Relaxed crystal structures

PbI2 (C2/m), relaxed in r2SCAN+rVV10:
{"group": "C2/m", "cell": {"a": 14.315, "b": 4.5, "c": 11.082, "beta": 92.41}, "sites": [["Pb", "2a", 0, 0, 0], ["Pb", "4i", 0.2618, 0, 0.3051], ["I", "4i", 0.9211, 0, 0.2679], ["I", "4i", 0.6503, 0, 0.0791], ["I", "4i", 0.6374, 0, 0.439]]}

PbI2 (Pmmn), relaxed in r2SCAN+rVV10:
{"group": "Pmmn", "origin": 2, "cell": {"a": 6.451, "b": 4.519, "c": 8.878}, "sites": [["Pb", "2b", 0.25, 0.75, 0.1659], ["I", "2a", 0.25, 0.25, 0.8767], ["I", "2a", 0.25, 0.25, 0.4009]]}

PbI2 (Pmma), relaxed in r2SCAN+rVV10:
{"group": "Pmma", "cell": {"a": 12.896, "b": 4.523, "c": 8.826}, "sites": [["Pb", "2a", 0, 0, 0], ["Pb", "2f", 0.25, 0.5, 0.293], ["I", "2e", 0.25, 0, 0.0012], ["I", "2e", 0.25, 0, 0.5306], ["I", "4j", -0.0015, 0.5, 0.2603]]}

PbI2 (C2/m), relaxed in r2SCAN+rVV10:
{"group": "C2/m", "cell": {"a": 14.331, "b": 4.494, "c": 16.593, "beta": 114.8}, "sites": [["Pb", "4i", 0.8387, 0, 0.1314], ["Pb", "4i", 0.1957, 0, 0.3567], ["I", "4i", 0.8421, 0, 0.3258], ["I", "4i", 0.5165, 0, 0.1907], ["I", "4i", 0.1624, 0, 0.0656], ["I", "4i", 0.6172, 0, 0.4563]]}

PbI2 (Pmma), relaxed in r2SCAN+rVV10:
{"group": "Pmma", "cell": {"a": 9.223, "b": 4.67, "c": 12.146}, "sites": [["Pb", "2a", 0, 0, 0], ["Pb", "2f", 0.25, 0.5, 0.2983], ["I", "2f", 0.25, 0.5, -0.0214], ["I", "2f", 0.25, 0.5, 0.5317], ["I", "4i", 0.0028, 0, 0.2583]]}
